Relaxed point defects in Zn2Sn2SbP3 (C2)

Each is one defect in a periodic cell, named by the atoms that it adds and removes. Nearby atoms may have rearranged, and its site needn't be the most stable one. Unless it was free, the lattice is the bulk crystal's, which may come from another functional.

One interstitial H atom (HP18Sb6Sn12Zn12, charge +1), loosely relaxed in r2SCAN+rVV10:
49
Lattice="3.886 -8.6753 5.1862 3.886 8.6753 5.1862 -5.1873 0 10.375" pbc="T T T"
P 1.23 1.345 3.692
P 1.251 -4.251 3.987
Zn -0.527 -0.087 4.506
H 1.816 2.051 4.744
Sb 3.868 -1.571 5.191
Zn 1.763 -2.932 5.912
P 0.045 -1.37 6.409
Zn 1.867 3.26 6.445
Sn 4.533 -5.545 7.104
Sn 4.555 0.196 7.186
Sn 4.537 5.947 7.22
P 2.593 -4.107 7.789
P 2.587 7.452 7.773
P 2.601 1.628 7.881
Sn 0.657 -5.625 8.353
Sn 0.613 0.161 8.366
Sn 0.61 6.025 8.404
P -1.346 -4.282 9.147
P 5.134 -1.329 9.152
P -1.351 1.539 9.183
Zn 3.409 -2.878 9.629
Zn -3.073 -0.031 9.644
Zn 3.428 2.87 9.715
Sb 1.309 -7.347 10.397
Sb 1.277 -1.589 10.378
Sb 1.298 4.222 10.371
Zn -0.814 -2.99 11.064
Zn 5.668 -0.027 11.085
Zn -0.81 2.873 11.083
P -2.541 -1.429 11.505
P 3.848 -4.141 11.626
P 3.954 1.529 11.593
Sn 1.925 -5.606 12.435
Sn 1.958 0.18 12.384
Sn 1.935 5.951 12.408
P 0.008 1.671 12.94
P -0.011 -4.104 12.978
P -0.006 7.452 12.971
Sn -1.844 0.054 13.416
Sn -1.954 -5.601 13.528
Sn -1.965 5.977 13.532
P 2.509 -1.305 14.379
Zn 0.806 -2.895 14.842
Zn 0.815 2.83 14.832
Sb -1.303 -7.361 15.531
Sb -1.295 4.208 15.544
Zn 3.071 -0.013 16.297
P 1.368 -4.222 16.746
P 1.347 1.553 16.76

One interstitial H atom (HP18Sb6Sn12Zn12, charge -1), loosely relaxed in r2SCAN+rVV10:
49
Lattice="3.886 -8.6753 5.1862 3.886 8.6753 5.1862 -5.1873 0 10.375" pbc="T T T"
P 1.288 -4.284 3.957
P 1.268 1.529 4.008
Zn -0.417 -0.104 4.505
Sb 3.732 -7.347 5.253
Zn 1.83 -2.997 5.88
Zn 1.828 2.851 5.94
P 0.155 -1.429 6.386
Sn 4.559 -5.609 7.246
Sn 4.583 0.194 7.227
Sn 4.558 5.962 7.23
P 2.611 -4.122 7.805
P 2.652 1.632 7.778
P 2.594 7.444 7.801
Sn 0.451 0.375 8.259
Sn 0.673 -5.63 8.382
Sn 0.655 5.939 8.366
P -1.312 -4.248 9.178
P 5.138 -1.328 9.196
P -1.952 1.99 9.422
Zn 3.441 2.832 9.628
Zn 3.385 -2.883 9.679
Zn -3.216 -0.012 9.703
Sb 1.278 -1.467 10.242
Sb 1.383 -7.364 10.411
Sb 1.33 4.184 10.382
Zn -0.787 -2.834 11.045
Zn 5.555 -0.043 11.162
Zn -0.784 2.97 11.23
P 3.97 -4.241 11.575
P -2.558 -1.324 11.573
P 3.879 1.545 11.617
Sn 1.925 -5.509 12.383
Sn 1.908 0.142 12.375
Sn 2.023 5.955 12.386
P -0.034 -4.009 12.93
P 0.004 1.663 13.014
P 0.058 7.46 12.968
Sn -1.903 -5.606 13.516
Sn -1.947 0.172 13.552
Sn -1.924 6.024 13.598
P 2.564 -1.352 14.354
H 0.834 -5.861 14.919
Zn 0.822 -2.899 14.857
Zn 0.858 2.859 14.872
Sb -1.276 -1.561 15.584
Sb -1.264 4.22 15.571
Zn 3.139 -0.028 16.267
P 1.344 -4.158 16.848
P 1.409 1.519 16.765

One interstitial H atom (HP18Sb6Sn12Zn12, atomic moments summing to 0.5 μB), loosely relaxed in r2SCAN+rVV10:
49
Lattice="3.886 -8.6753 5.1862 3.886 8.6753 5.1862 -5.1873 0 10.375" pbc="T T T"
P 1.247 -4.256 3.891
P 1.287 1.418 4.024
Zn -0.511 -0.036 4.444
Sb 3.824 4.198 5.134
Sb 3.982 -7.162 5.409
Zn 1.652 -2.847 5.749
Zn 1.788 2.772 5.899
P -0.011 -1.318 6.38
P 0.094 4.37 6.442
Sn 4.535 5.936 7.138
Sn 4.55 0.176 7.202
Sn 4.689 -5.36 7.498
P 2.279 -4.28 7.477
P 2.615 1.664 7.799
P 2.607 7.433 7.763
Sn 0.41 -5.681 8.304
Sn 0.664 0.17 8.327
Sn 0.685 5.937 8.386
H 2.322 -3.449 8.604
P 5.293 -1.28 9.148
P -1.314 1.533 9.16
Zn -3.105 0.049 9.726
Zn 3.441 2.864 9.655
Zn 3.653 -2.658 10.012
Sb 1.282 -7.327 10.329
Sb 1.278 -1.632 10.341
Sb 1.358 4.213 10.42
Zn -0.845 -2.984 11.089
Zn 5.77 0.045 11.108
Zn -0.736 2.814 11.085
P 3.883 1.457 11.533
P -2.377 4.456 11.493
P -2.533 -1.38 11.562
Sn 1.932 -5.618 12.394
Sn 1.921 0.106 12.381
Sn 1.925 5.993 12.44
P 0.003 -4.119 12.969
P -0.012 1.598 12.978
P 0.029 7.545 13
Sn -1.854 5.967 13.456
Sn -1.914 -5.638 13.591
Sn -1.936 0.076 13.567
P 2.58 -1.357 14.347
P 2.409 4.413 14.381
Zn 0.877 -2.929 14.818
Zn 0.733 2.811 14.872
Sb -1.264 -1.654 15.606
Zn 3.084 -0.013 16.273
P 1.352 1.535 16.79

One interstitial F atom (FP18Sb6Sn12Zn12, charge +1), loosely relaxed in r2SCAN+rVV10:
49
Lattice="3.886 -8.6753 5.1862 3.886 8.6753 5.1862 -5.1873 0 10.375" pbc="T T T"
P 1.172 -4.082 3.957
P 1.289 1.581 4.003
Zn -0.443 0.036 4.489
Sb 3.379 -7.034 5.344
Zn 1.783 -2.85 5.91
Zn 1.791 2.902 5.936
P 0.069 -1.303 6.398
Sn 4.6 0.222 7.2
Sn 4.488 6.068 7.171
Sn 4.527 -5.476 7.334
P 2.556 -4.005 7.828
P 2.684 1.72 7.782
P 2.552 7.504 7.832
Sn 0.801 0.175 8.333
Sn 0.659 -5.548 8.388
Sn 0.643 5.966 8.396
P 5.132 -1.388 9.112
P -1.326 -4.181 9.199
P -1.136 1.534 9.15
Zn -2.74 -0.157 9.563
Zn 3.417 2.95 9.65
Zn 3.404 -2.897 9.722
Sb 1.334 -7.309 10.39
Sb 1.313 -1.542 10.428
Sb 1.3 4.241 10.43
Zn 5.542 -0.238 11.1
Zn -0.797 2.858 11.109
Zn -0.818 -2.888 11.153
P 4.022 1.625 11.55
P 3.947 -4.226 11.616
P -2.552 -1.282 11.603
Sn 1.974 -5.609 12.449
Sn 2.003 0.223 12.408
Sn 1.975 6.011 12.419
P 0.022 -4.091 13.021
P 0.061 1.724 12.988
P -0.003 7.488 12.986
Sn -2.07 -5.418 13.477
Sn -1.899 0.24 13.545
Sn -1.919 5.941 13.528
P 2.568 -1.299 14.38
F 0.042 -7.122 14.849
Zn 0.823 -2.854 14.861
Zn 0.85 2.914 14.865
Sb -1.287 -1.518 15.571
Sb -1.279 4.239 15.58
Zn 3.117 0.026 16.3
P 1.352 -4.249 16.736
P 1.39 1.593 16.784

One interstitial F atom (FP18Sb6Sn12Zn12, atomic moments summing to 0.5 μB), loosely relaxed in r2SCAN+rVV10:
49
Lattice="3.886 -8.6753 5.1862 3.886 8.6753 5.1862 -5.1873 0 10.375" pbc="T T T"
P 1.237 -4.111 3.936
P 1.26 1.576 4.008
Zn -0.47 0.035 4.506
Sb 3.239 -7.013 5.378
Zn 1.796 -2.881 5.909
Zn 1.806 2.904 5.918
P 0.084 -1.314 6.397
Sn 4.603 0.227 7.196
Sn 4.505 6.06 7.188
Sn 4.519 -5.516 7.298
P 2.583 -4 7.844
P 2.699 1.739 7.779
P 2.553 7.481 7.847
Sn 0.679 -5.553 8.345
Sn 0.816 0.189 8.325
Sn 0.641 5.945 8.413
P 5.123 -1.403 9.101
P -1.13 1.539 9.133
P -1.322 -4.199 9.182
Zn -2.828 -0.055 9.594
Zn 3.381 -2.888 9.74
Zn 3.47 2.95 9.658
Sb 1.305 -7.302 10.384
Sb 1.314 -1.5 10.438
Sb 1.329 4.23 10.447
Zn -0.814 -2.863 11.11
Zn 5.541 -0.296 11.107
Zn -0.787 2.853 11.103
P 4.056 1.587 11.536
P 3.96 -4.228 11.614
P -2.562 -1.276 11.582
Sn 1.979 -5.599 12.439
Sn 1.99 0.262 12.445
Sn 1.973 6.028 12.43
P 0.032 -4.072 12.982
P 0.001 1.71 12.999
P 0 7.515 12.999
Sn -1.991 -5.489 13.473
Sn -1.938 0.227 13.546
Sn -1.917 5.954 13.516
P 2.551 -1.34 14.38
Zn 0.835 2.912 14.847
Zn 0.816 -2.895 14.872
F 0.11 -6.969 14.96
Sb -1.286 -1.522 15.57
Sb -1.274 4.26 15.572
Zn 3.099 -0.003 16.28
P 1.388 1.58 16.745
P 1.354 -4.265 16.754

One interstitial F atom (FP36Sb12Sn24Zn24, charge -1), relaxed in r2SCAN+rVV10:
97
Lattice="1.2924 8.6753 10.3737 -1.2924 8.6753 -10.3737 -12.9593 5.7835 0.0027" pbc="T T T"
P -5.136 10.237 -9.153
P -11.606 13.07 -9.162
P -2.574 7.493 -7.774
P -9.06 10.378 -7.766
Sn -11.039 14.741 -7.29
Sn -4.502 11.776 -7.215
P -6.499 13.12 -6.39
P -13.025 16.021 -6.307
Zn -1.777 8.669 -5.875
Zn -8.253 11.589 -5.895
Sb -3.891 10.018 -5.178
Sb -10.368 12.948 -5.235
Zn -5.999 8.678 -4.455
Zn -12.442 11.58 -4.468
Zn -5.995 14.457 -4.469
Zn -12.481 17.357 -4.428
P -1.234 7.339 -3.968
P -7.725 10.246 -3.987
P -1.246 13.145 -3.971
P -7.714 16.025 -3.966
Sn -9.708 8.884 -3.16
Sn -3.234 11.776 -3.157
Sn -9.71 14.652 -3.175
Sn -3.228 5.996 -3.144
P -5.179 7.488 -2.584
P -11.658 10.384 -2.581
P -5.181 13.274 -2.592
P -11.642 16.165 -2.572
Sn -0.667 3.11 -2.036
Sn -7.126 5.981 -2.037
Sn -0.644 8.893 -2.031
Sn -7.12 11.766 -2.025
Sn -0.643 14.669 -2.023
Sn -7.116 17.543 -2.017
P -2.65 4.468 -1.196
P -9.096 7.347 -1.241
P -2.647 10.24 -1.21
P -9.104 13.148 -1.211
P -2.643 16.014 -1.2
P -9.107 18.905 -1.211
Zn -4.373 2.898 -0.698
Zn -10.846 5.791 -0.679
Zn -4.376 8.682 -0.702
Zn -10.841 11.603 -0.719
Zn -4.365 14.448 -0.711
Zn -10.839 17.351 -0.698
Sb -0.053 1.342 -0.032
Sb -6.489 4.251 0.014
Sb -0.008 7.136 -0.005
Sb -6.506 10.01 0.011
Sb -0.005 12.907 0.003
Sb -6.469 15.806 0.021
Zn -2.104 5.771 0.741
Zn -2.114 11.557 0.715
Zn -8.586 14.457 0.727
Zn -2.126 17.343 0.721
Zn -8.589 20.212 0.722
Zn -8.649 8.637 0.771
P -3.824 7.347 1.205
P -10.314 10.321 1.21
P -3.835 13.128 1.213
P -10.316 16.022 1.219
F -10.372 7.377 1.424
Sn -5.801 5.984 2.048
Sn -12.227 8.817 2.028
Sn -5.826 11.765 2.029
Sn -12.308 14.66 2.036
Sn -12.298 20.432 2.037
Sn -5.825 17.556 2.053
P -1.26 4.569 2.584
P -7.686 7.492 2.643
P -1.293 10.382 2.594
P -7.763 13.279 2.607
Sn -3.233 8.876 3.158
Sn -9.726 11.797 3.164
Sn -3.227 14.666 3.161
Sn -9.719 17.558 3.166
P -5.204 10.257 3.99
P -11.717 13.146 3.999
P -5.218 16.022 3.996
P -11.711 18.912 3.998
Zn -0.475 5.771 4.456
Zn -6.916 8.689 4.499
Zn -0.478 11.566 4.472
Zn -6.952 14.464 4.482
Sb -2.583 7.128 5.191
Sb -9.072 10.014 5.173
Sb -2.584 12.925 5.197
Sb -9.073 15.809 5.19
Zn -4.69 11.571 5.917
Zn -11.182 14.459 5.922
P 0.044 10.241 6.39
P -6.429 13.118 6.391
Sn -1.938 8.877 7.223
Sn -8.427 11.758 7.208
P -3.884 10.379 7.795
P -10.359 13.271 7.792

One interstitial Na atom (NaP18Sb6Sn12Zn12, charge -1), loosely relaxed in r2SCAN+rVV10:
49
Lattice="3.886 -8.6753 5.1862 3.886 8.6753 5.1862 -5.1873 0 10.375" pbc="T T T"
P 1.282 -4.21 3.95
P 1.277 1.582 3.954
Zn -0.448 0.043 4.436
Sb 3.703 4.485 5.042
Zn 1.988 -2.943 5.836
Zn 1.767 2.971 5.845
P 0.402 -1.241 6.23
Sn 4.57 -5.653 7.138
Sn -1.579 -2.435 7.229
Sn 4.502 5.994 7.184
Sn 4.448 0.236 7.312
P 2.582 1.844 7.747
P 2.611 -4.149 7.761
P 2.586 7.507 7.786
Sn 0.726 0.254 8.265
Sn 0.655 5.998 8.329
Sn 0.634 -5.606 8.381
P -1.362 -4.241 9.143
P -1.313 1.53 9.084
P 4.759 -1.215 9.372
Zn -3.037 -0.044 9.584
Zn 3.201 -2.925 9.687
Zn 3.429 2.934 9.66
Sb 1.281 -7.374 10.391
Sb 1.132 -1.507 10.352
Sb 1.424 4.372 10.403
Zn -0.724 2.788 10.949
Zn -0.922 -2.918 11.075
Zn 5.601 0.042 11.145
P -2.513 4.338 11.523
P 3.881 -4.206 11.571
P -2.588 -1.322 11.584
P 3.899 1.605 11.6
Sn 1.919 -5.578 12.379
Sn 1.944 0.181 12.392
P -0.024 -4.077 12.935
Na -0.04 4.561 12.928
P 0.145 7.375 12.936
P -0.001 1.679 12.97
Sn -1.942 -5.593 13.526
Sn -1.944 0.171 13.549
P 2.56 -1.345 14.349
Zn 0.897 -2.983 14.818
Zn 0.663 2.874 14.99
Sb -1.319 -7.404 15.502
Sb -1.13 -1.521 15.578
Zn 3.049 -0.077 16.346
P 1.303 1.521 16.813
Sn 1.577 -2.238 18.437

One interstitial Na atom (NaP36Sb12Sn24Zn24, charge +1), relaxed in r2SCAN+rVV10:
97
Lattice="1.2924 8.6753 10.3737 -1.2924 8.6753 -10.3737 -12.9593 5.7835 0.0027" pbc="T T T"
P -5.133 10.237 -9.171
P -11.615 13.122 -9.168
P -2.566 7.514 -7.78
P -9.067 10.376 -7.779
Sn -4.527 11.759 -7.217
Sn -11.043 14.635 -7.205
P -6.515 13.12 -6.392
P -13.005 16.023 -6.378
Zn -1.765 8.676 -5.891
Zn -8.246 11.563 -5.91
Sb -3.889 10.009 -5.187
Sb -10.361 12.899 -5.182
Zn -6 8.664 -4.473
Zn -12.474 11.555 -4.464
Zn -5.995 14.433 -4.469
Zn -12.508 17.328 -4.444
P -1.243 7.333 -3.985
P -7.726 10.23 -3.996
P -1.262 13.123 -3.978
P -7.716 15.978 -3.909
Sn -3.231 5.976 -3.161
Sn -9.725 8.882 -3.188
Sn -3.243 11.754 -3.156
Sn -9.741 14.639 -3.14
P -5.173 7.482 -2.603
P -11.656 10.381 -2.581
P -5.179 13.264 -2.59
P -11.668 16.154 -2.578
Sn -7.143 11.778 -2.059
Sn -0.651 3.109 -2.025
Sn -7.101 5.967 -2.048
Sn -0.644 8.857 -2.032
Sn -0.652 14.66 -2.035
Sn -7.115 17.559 -1.996
P -9.129 7.306 -1.273
P -2.644 4.456 -1.203
P -2.625 10.228 -1.211
P -9.123 13.118 -1.195
P -2.625 16.045 -1.216
P -9.114 18.911 -1.193
Zn -4.36 14.503 -0.755
Zn -4.365 2.888 -0.718
Zn -10.857 5.768 -0.709
Zn -4.332 8.65 -0.734
Zn -10.835 11.548 -0.695
Zn -10.832 17.34 -0.714
Sb -6.427 10.039 -0.052
Sb -6.485 4.227 -0.004
Sb -12.955 7.134 -0.001
Sb -12.957 12.9 0.007
Sb -6.485 15.794 0.019
Sb -12.937 18.702 -0.007
Zn -8.593 8.569 0.609
Zn -2.11 5.771 0.716
Zn -2.074 11.563 0.69
Zn -8.593 14.434 0.733
Zn -2.107 17.361 0.716
Zn -8.594 20.236 0.726
P -3.831 7.339 1.198
P -10.318 10.238 1.248
P -3.72 13.222 1.161
P -10.315 16.014 1.204
Sn -5.665 11.884 1.943
Sn -5.798 5.959 2.023
Sn -12.314 8.865 2.046
Sn -12.342 14.701 1.998
Sn -5.825 17.555 2.036
Sn -12.311 20.444 2.034
P -1.295 4.592 2.594
P -7.774 7.422 2.6
Na -7.78 10.156 2.6
P -1.32 10.401 2.592
P -7.78 13.222 2.595
Sn -3.244 8.869 3.144
Sn -9.724 17.555 3.148
Sn -9.894 11.882 3.245
Sn -3.208 14.707 3.185
P -5.237 10.247 3.942
P -11.843 13.218 4.024
P -5.237 16.017 3.98
P -11.709 18.915 3.981
Zn -0.53 5.771 4.488
Zn -0.477 11.576 4.466
Zn -6.958 14.439 4.452
Zn -6.959 8.573 4.589
Sb -2.62 7.142 5.198
Sb -9.127 10.045 5.248
Sb -2.597 12.908 5.181
Sb -9.07 15.797 5.167
Zn -4.711 11.551 5.888
Zn -11.19 14.501 5.936
P 0.04 10.265 6.396
P -6.428 13.12 6.379
Sn -1.937 8.895 7.214
Sn -8.409 11.788 7.25
P -3.892 10.383 7.774
P -10.376 13.273 7.782

One interstitial Na atom (NaP36Sb12Sn24Zn24, atomic moments summing to 0.5 μB), relaxed in r2SCAN+rVV10:
97
Lattice="1.2924 8.6753 10.3737 -1.2924 8.6753 -10.3737 -12.9593 5.7835 0.0027" pbc="T T T"
P -5.139 10.225 -9.174
P -11.601 13.121 -9.169
P -2.543 7.524 -7.781
P -9.068 10.363 -7.78
Sn -4.532 11.745 -7.219
Sn -11.028 14.644 -7.208
P -6.52 13.11 -6.396
P -12.994 16.024 -6.372
Zn -1.749 8.678 -5.885
Zn -8.248 11.55 -5.908
Sb -3.885 10.002 -5.185
Sb -10.358 12.898 -5.184
Zn -5.998 8.649 -4.484
Zn -12.471 11.55 -4.47
Zn -6.03 14.43 -4.466
Zn -12.492 17.338 -4.436
P -1.237 7.329 -3.979
P -7.721 10.22 -3.992
P -1.269 13.113 -3.97
P -7.744 15.969 -3.903
Sn -3.236 5.97 -3.173
Sn -9.725 8.866 -3.195
Sn -3.25 11.749 -3.149
Sn -9.749 14.622 -3.116
P -5.174 7.476 -2.604
P -11.653 10.375 -2.587
P -5.19 13.26 -2.599
P -11.673 16.145 -2.57
Sn -7.103 5.953 -2.063
Sn -0.653 3.114 -2.022
Sn -0.643 8.847 -2.016
Sn -7.14 11.764 -2.044
Sn -0.649 14.66 -2.034
Sn -7.104 17.546 -2
P -9.115 7.302 -1.275
P -2.647 4.461 -1.2
P -2.629 10.215 -1.208
P -9.126 13.098 -1.176
P -2.622 16.061 -1.231
P -9.102 18.901 -1.202
Zn -4.354 14.523 -0.787
Zn -4.363 2.884 -0.717
Zn -10.848 5.769 -0.708
Zn -4.352 8.649 -0.727
Zn -10.831 11.522 -0.688
Zn -10.797 17.316 -0.711
Sb -6.481 4.227 -0.003
Sb -12.955 7.134 -0.006
Sb -6.392 10.083 -0.001
Sb -12.943 12.898 0.03
Sb -6.499 15.769 0.02
Sb -12.879 18.703 -0.023
Zn -8.559 8.58 0.6
Zn -2.105 5.772 0.721
Zn -2.015 11.553 0.665
Zn -2.103 17.359 0.711
Zn -8.586 20.224 0.722
Zn -8.601 14.396 0.776
P -3.592 13.263 1.067
P -3.833 7.333 1.201
P -10.309 10.208 1.237
P -10.324 15.99 1.221
Sn -5.805 5.965 2.027
Sn -12.3 8.857 2.036
Sn -5.569 11.971 1.994
Sn -12.362 14.689 2.049
Sn -5.832 17.535 2.029
Sn -12.297 20.445 2.029
P -1.299 4.571 2.592
P -7.77 7.441 2.599
Na -7.779 10.237 2.602
P -1.338 10.399 2.59
P -7.783 13.156 2.601
Sn -3.186 14.698 3.131
Sn -3.263 8.87 3.155
Sn -9.987 11.961 3.205
Sn -9.723 17.539 3.152
P -5.255 10.212 3.964
P -5.222 15.997 3.965
P -11.705 18.912 3.975
P -11.976 13.237 4.106
Zn -6.947 14.407 4.415
Zn -0.603 5.743 4.51
Zn -0.49 11.59 4.453
Zn -6.989 8.58 4.599
Sb -2.667 7.144 5.209
Sb -9.161 10.085 5.203
Sb -2.619 12.915 5.161
Sb -9.058 15.77 5.157
Zn -4.719 11.527 5.885
Zn -11.201 14.512 5.952
P 0.047 10.292 6.384
P -6.429 13.106 6.368
Sn -1.924 8.906 7.194
Sn -8.417 11.777 7.237
P -3.883 10.378 7.775
P -10.371 13.274 7.787

One interstitial Cu atom (CuP18Sb6Sn12Zn12, charge -1), relaxed in r2SCAN+rVV10:
49
Lattice="3.886 -8.6753 5.1862 3.886 8.6753 5.1862 -5.1873 0 10.375" pbc="T T T"
P 1.251 -4.268 4.024
P 1.116 1.568 4.149
Zn -0.553 -0.027 4.521
Sb 3.855 -7.329 5.248
Sb 3.842 4.144 5.162
Zn 1.845 -2.793 5.825
Zn 1.707 2.88 5.985
P 0.039 -1.329 6.425
Sn 4.489 0.158 7.125
Sn 4.507 5.844 7.211
Sn 4.439 -5.583 7.386
P 2.556 -3.968 7.763
P 2.587 1.675 7.818
P 2.621 7.432 7.796
Sn 0.674 -5.556 8.307
Sn 0.668 0.157 8.406
Sn 0.637 5.996 8.369
P 5.125 -1.338 9.121
P -1.278 -4.199 9.189
P -1.325 1.539 9.176
Zn 3.384 -2.859 9.686
Zn -3.115 -0.242 9.694
Zn 3.459 2.806 9.687
Sb 1.242 -7.306 10.36
Sb 1.39 4.267 10.364
Sb 1.308 -1.517 10.489
Cu -2.743 1.86 10.953
Zn -0.766 -2.97 11.129
Zn 5.681 -0.113 11.087
Zn -0.631 2.983 11.222
P 3.915 -4.194 11.604
P -2.577 -1.558 11.59
P 4.032 1.514 11.575
Sn 1.957 -5.604 12.415
Sn 1.961 5.988 12.439
Sn 2.035 0.249 12.488
P -0.039 7.45 12.937
P 0.02 -4.123 13.016
Sn -2.109 0.569 13.096
P 0.213 1.763 13.068
Sn -1.974 5.935 13.531
Sn -1.939 -5.597 13.573
P 2.535 -1.357 14.403
Zn 0.694 -2.836 14.893
Zn 0.914 2.93 14.931
Sb -1.4 -1.308 15.273
Zn 3.033 0.015 16.281
P 1.263 -4.25 16.763
P 1.323 1.559 16.826

One interstitial Cu atom (CuP36Sb12Sn24Zn24, charge +1), relaxed in r2SCAN+rVV10:
97
Lattice="1.2924 8.6753 10.3737 -1.2924 8.6753 -10.3737 -12.9593 5.7835 0.0027" pbc="T T T"
P -5.135 10.243 -9.173
P -11.611 13.138 -9.172
P -2.579 7.502 -7.78
P -9.07 10.385 -7.785
Sn -4.548 11.772 -7.219
Sn -11.019 14.666 -7.222
P -6.531 13.139 -6.398
P -13.002 16.031 -6.387
Zn -1.77 8.682 -5.901
Zn -8.255 11.576 -5.917
Sb -3.888 10.022 -5.193
Sb -10.371 12.918 -5.188
Zn -5.997 8.666 -4.489
Zn -12.482 11.572 -4.469
Zn -5.999 14.469 -4.488
Zn -12.484 17.341 -4.459
P -1.251 7.35 -3.982
P -7.731 10.219 -4.017
P -1.235 13.133 -3.98
P -7.723 16.028 -3.977
Sn -3.239 5.994 -3.154
Sn -9.719 8.875 -3.165
Sn -3.22 11.77 -3.17
Sn -9.746 14.707 -3.19
P -5.197 7.495 -2.603
P -11.664 10.372 -2.603
P -5.151 13.295 -2.615
P -11.688 16.172 -2.57
Sn -7.079 11.772 -2.117
Sn -0.661 3.106 -2.032
Sn -7.131 5.989 -2.034
Sn -0.663 8.868 -2.026
Sn -0.644 14.668 -2.028
Sn -7.132 17.562 -2.024
P -9.092 13.102 -1.261
P -2.644 4.469 -1.203
P -9.115 7.361 -1.212
P -2.647 10.249 -1.203
P -2.631 16.032 -1.204
P -9.118 18.919 -1.194
Zn -4.365 2.9 -0.713
Zn -10.84 5.794 -0.714
Zn -4.343 8.649 -0.733
Zn -10.856 11.549 -0.733
Zn -4.356 14.47 -0.724
Zn -10.846 17.362 -0.711
Sb -0.003 1.351 -0.011
Sb -6.484 4.24 -0.006
Sb -6.484 10.065 -0.001
Sb -12.946 12.91 0.005
Sb -6.47 15.805 -0.005
Sb -12.957 18.707 0.007
Zn -2.112 5.795 0.712
Zn -8.601 8.649 0.728
Zn -2.103 11.571 0.713
Zn -8.59 14.503 0.694
Zn -2.114 17.356 0.721
Zn -8.592 20.25 0.72
Cu -8.467 11.875 0.751
P -3.845 7.356 1.208
P -10.322 10.231 1.229
P -3.814 13.152 1.197
P -10.329 16.024 1.204
Sn -5.83 5.986 2.023
Sn -12.362 8.867 2.044
Sn -12.316 14.672 2.03
Sn -5.832 17.562 2.024
Sn -12.305 20.456 2.034
Sn -5.756 11.781 2.072
P -1.319 4.613 2.6
P -7.77 7.488 2.599
P -1.296 10.393 2.594
P -7.791 13.248 2.602
Sn -3.229 8.881 3.156
Sn -3.221 14.675 3.159
Sn -9.722 17.564 3.152
Sn -9.779 11.758 3.262
P -5.219 10.229 4.003
P -11.753 13.154 4.003
P -5.224 16.023 3.96
P -11.711 18.922 3.981
Zn -0.493 5.776 4.484
Zn -6.95 8.668 4.467
Zn -0.478 11.578 4.472
Zn -6.952 14.488 4.491
Sb -2.595 7.14 5.193
Sb -9.056 9.992 5.231
Sb -2.596 12.92 5.191
Sb -9.087 15.804 5.177
Zn -4.7 11.568 5.92
Zn -11.194 14.471 5.922
P 0.038 10.25 6.393
P -6.439 13.125 6.387
Sn -1.942 8.888 7.223
Sn -8.424 11.774 7.234
P -3.891 10.381 7.793
P -10.366 13.28 7.786

One interstitial Cu atom (CuP36Sb12Sn24Zn24, atomic moments summing to 0.5 μB), loosely relaxed in r2SCAN+rVV10:
97
Lattice="1.2924 8.6753 10.3737 -1.2924 8.6753 -10.3737 -12.9593 5.7835 0.0027" pbc="T T T"
P -11.627 13.001 -9.206
P -5.132 10.231 -9.15
P -9.067 10.365 -7.766
P -2.568 7.469 -7.747
Sn -11.133 14.891 -7.47
Sn -4.567 11.766 -7.19
P -6.539 13.123 -6.368
P -13.105 16.073 -6.265
Zn -1.808 8.664 -5.858
Zn -8.338 11.631 -5.906
Sb -10.454 13.067 -5.391
Sb -3.928 10.01 -5.164
Zn -6.054 8.688 -4.454
Zn -12.43 11.618 -4.508
Zn -5.994 14.465 -4.472
Zn -12.502 17.386 -4.394
P -1.24 7.341 -3.961
P -7.772 10.281 -4.002
P -1.272 13.159 -3.962
P -7.72 16.013 -3.969
Sn -9.728 8.899 -3.162
Sn -3.245 11.769 -3.15
Sn -9.752 14.659 -3.223
Sn -3.234 6.002 -3.139
P -5.208 7.489 -2.591
P -11.662 10.414 -2.613
P -5.174 13.293 -2.593
P -11.658 16.173 -2.564
Sn -7.155 11.825 -2.07
Sn -0.647 3.127 -2.045
Sn -7.11 5.948 -2.003
Sn -0.641 8.885 -2.026
Sn -0.677 14.668 -2.011
Sn -7.132 17.534 -2.025
P -2.65 4.454 -1.194
P -9.104 7.351 -1.221
P -2.641 10.234 -1.205
P -9.151 13.146 -1.238
P -2.651 16.042 -1.185
P -9.115 18.893 -1.211
Zn -10.855 5.609 -0.76
Zn -4.374 2.887 -0.693
Zn -4.353 8.667 -0.732
Zn -10.846 11.552 -0.706
Zn -4.369 14.465 -0.699
Zn -10.845 17.346 -0.692
Sb -0.038 1.369 0.017
Sb -6.418 10.108 -0.049
Sb -12.947 12.916 0.001
Sb -0.025 12.891 -0.014
Sb -6.486 15.803 0.02
Sb -6.478 4.236 0.058
Cu -10.511 7.648 0.607
Zn -2.112 5.806 0.7
Zn -2.124 11.556 0.723
Zn -8.607 14.451 0.7
Zn -8.577 20.176 0.713
Zn -8.384 8.76 0.793
Zn -2.135 17.31 0.768
P -3.819 7.37 1.194
P -10.359 10.185 1.221
P -3.833 13.141 1.219
P -10.323 16.017 1.22
Sn -5.826 11.8 2.046
Sn -12.312 14.659 2.032
Sn -12.319 20.387 2.033
Sn -5.781 6.005 2.066
Sn -5.831 17.542 2.056
Sn -12.417 8.898 2.159
P -1.38 4.654 2.618
P -1.288 10.386 2.6
P -7.8 13.269 2.588
P -7.651 7.525 2.654
Sn -3.239 8.898 3.153
Sn -9.73 11.748 3.167
Sn -3.237 14.661 3.18
Sn -9.725 17.549 3.167
P -5.207 10.283 3.992
P -11.72 13.124 3.979
P -5.238 16.009 4
P -11.714 18.898 4.002
Zn -0.5 5.804 4.493
Zn -6.896 8.709 4.52
Zn -0.481 11.562 4.488
Zn -6.968 14.443 4.473
Sb -2.605 7.158 5.196
Sb -9.074 9.995 5.194
Sb -2.582 12.922 5.211
Sb -9.07 15.805 5.195
Zn -4.694 11.583 5.927
Zn -11.195 14.471 5.876
P 0.042 10.238 6.405
P -6.443 13.124 6.401
Sn -1.953 8.897 7.237
Sn -8.424 11.745 7.214
P -10.398 13.248 7.725
P -3.905 10.384 7.803
